Relaxed structures: Cmcm BaPd(010) on F-43m NbRuSb(110)

4 cells of BaPd(010) on 3 of NbRuSb(110), with [10-1] along [001]; the film is strained by +3.3% and −4.2% in the plane and +1.1% along its normal. The learned potential PET-MAD placed the film on the substrate, for up to three pairs of terminations. DFT then relaxed up to 6 Å on each side of the interface, with the rest of the substrate held and the rest of the film rigid, and the same atoms of each slab alone.

The interface (16 Ba, 33 Nb, 16 Pd, 33 Ru and 33 Sb atoms), relaxed in r2SCAN+rVV10:
131
Lattice="0 6.1499 0 -13.0459 0 0 0 0 48" pbc="T T F"
Sb -8.699 3.187 7.208
Sb -4.35 3.187 7.208
Sb -0.001 3.187 7.208
Nb -8.697 0.055 7.496
Nb -4.349 0.055 7.496
Nb 0 0.055 7.496
Ru -10.868 1.536 7.518
Ru -6.52 1.536 7.518
Ru -2.171 1.536 7.518
Nb -10.871 3.064 9.464
Nb -6.523 3.064 9.464
Nb -2.174 3.064 9.464
Ru -8.697 4.665 9.523
Ru -4.349 4.665 9.523
Ru 0 4.665 9.523
Sb -10.871 6.14 9.589
Sb -6.523 6.14 9.589
Sb -2.174 6.14 9.589
Nb -8.697 0.014 11.726
Nb -4.348 0.014 11.726
Nb 0 0.014 11.726
Ru -10.873 1.543 11.726
Ru -6.524 1.543 11.726
Ru -2.175 1.543 11.726
Sb -8.697 3.084 11.682
Sb -4.349 3.084 11.682
Sb 0 3.084 11.682
Sb -10.872 0 13.873
Sb -6.523 0 13.873
Sb -2.174 0 13.873
Nb -10.872 3.075 13.873
Nb -6.523 3.075 13.873
Nb -2.174 3.075 13.873
Ru -8.697 4.612 13.873
Ru -4.349 4.612 13.873
Ru 0 4.612 13.873
Nb -8.697 0 16.047
Nb -4.349 0 16.047
Nb 0 0 16.047
Ru -10.872 1.538 16.047
Ru -6.523 1.538 16.047
Ru -2.174 1.538 16.047
Sb -8.697 3.075 16.047
Sb -4.349 3.075 16.047
Sb 0 3.075 16.047
Sb -10.872 0 18.222
Sb -6.523 0 18.222
Sb -2.174 0 18.222
Nb -10.872 3.075 18.222
Nb -6.523 3.075 18.222
Nb -2.174 3.075 18.222
Ru -8.697 4.612 18.222
Ru -4.349 4.612 18.222
Ru 0 4.612 18.222
Nb -8.697 0 20.396
Nb -4.349 0 20.396
Nb 0 0 20.396
Ru -10.872 1.538 20.396
Ru -6.523 1.538 20.396
Ru -2.174 1.538 20.396
Sb -8.697 3.075 20.396
Sb -4.349 3.075 20.396
Sb 0 3.075 20.396
Sb -10.872 0 22.57
Sb -6.523 0 22.57
Sb -2.174 0 22.57
Nb -10.872 3.075 22.57
Nb -6.523 3.075 22.57
Nb -2.174 3.075 22.57
Ru -8.697 4.612 22.57
Ru -4.349 4.612 22.57
Ru 0 4.612 22.57
Nb -8.701 0 24.727
Ru -10.87 1.533 24.746
Ru -6.528 1.538 24.73
Ru -2.174 1.533 24.743
Sb -13.043 3.063 24.741
Sb -8.702 3.068 24.743
Sb -4.349 3.066 24.741
Nb -4.341 6.147 24.733
Nb -0.006 6.145 24.737
Nb -6.536 3.057 26.936
Nb -2.173 3.054 26.939
Ru -8.704 4.626 26.906
Ru -4.343 4.62 26.891
Ru -0.002 4.608 26.89
Sb -10.897 6.128 26.891
Sb -6.502 6.12 26.855
Sb -2.173 6.127 26.911
Nb -10.868 3.051 26.965
Nb -8.682 0.028 28.907
Nb -13.023 0.063 29.044
Nb -4.409 0.071 29.041
Ru -6.552 1.478 28.99
Ru -10.862 1.444 29.081
Ru -2.162 1.438 29.085
Sb -4.321 3.122 29.086
Sb -0.041 3.114 29.094
Sb -8.701 3.158 29.19
Ba -2.209 4.795 31.299
Pd -5.596 0.519 31.536
Pd -12.3 0.624 31.624
Pd -3.209 1.731 31.577
Ba -11.127 3.962 31.58
Ba -6.226 3.718 31.7
Ba -8.913 0.956 32.02
Pd -8.689 4.194 33.758
Pd -0.51 5.306 33.799
Pd -4.553 1.827 33.894
Pd -6.662 5.909 33.991
Ba -1.031 2.134 34.104
Pd -10.654 2.329 34.276
Ba -3.861 5.209 34.835
Ba -10.878 5.471 35.17
Ba -7.244 2.28 35.308
Ba -10.631 2.242 37.565
Ba -4.109 2.242 37.565
Ba -7.37 5.317 37.565
Ba -0.847 5.317 37.565
Pd -7.366 2.248 38.4
Pd -0.843 2.248 38.4
Pd -10.627 5.323 38.4
Pd -4.104 5.323 38.4
Pd -8.992 0.704 39.944
Pd -2.469 0.704 39.944
Pd -12.253 3.779 39.944
Pd -5.73 3.779 39.944
Ba -12.258 0.707 40.928
Ba -5.735 0.707 40.928
Ba -8.996 3.781 40.928
Ba -2.473 3.781 40.928

The strained slab of Cmcm BaPd(010) alone (16 Ba and 16 Pd atoms), relaxed in r2SCAN+rVV10:
32
Lattice="0 6.1499 0 -13.0459 0 0 0 0 22.4" pbc="T T F"
Ba -9.025 0.672 6.524
Ba -2.502 0.672 6.524
Ba -12.286 3.747 6.524
Ba -5.763 3.747 6.524
Pd -12.285 0.672 7.486
Pd -5.762 0.672 7.486
Pd -9.024 3.747 7.486
Pd -2.501 3.747 7.486
Pd -10.657 2.211 9.068
Pd -4.134 2.211 9.068
Pd -7.395 5.286 9.068
Pd -0.872 5.286 9.068
Ba -7.396 2.21 9.895
Ba -0.873 2.21 9.895
Ba -10.657 5.285 9.895
Ba -4.134 5.285 9.895
Ba -10.659 2.209 12.492
Ba -4.136 2.209 12.492
Ba -7.397 5.285 12.492
Ba -0.874 5.285 12.492
Pd -7.393 2.216 13.326
Pd -0.87 2.216 13.326
Pd -10.655 5.29 13.326
Pd -4.132 5.29 13.326
Pd -9.019 0.672 14.87
Pd -2.496 0.672 14.87
Pd -12.28 3.747 14.87
Pd -5.758 3.747 14.87
Ba -12.285 0.674 15.854
Ba -5.762 0.674 15.854
Ba -9.024 3.749 15.854
Ba -2.501 3.749 15.854
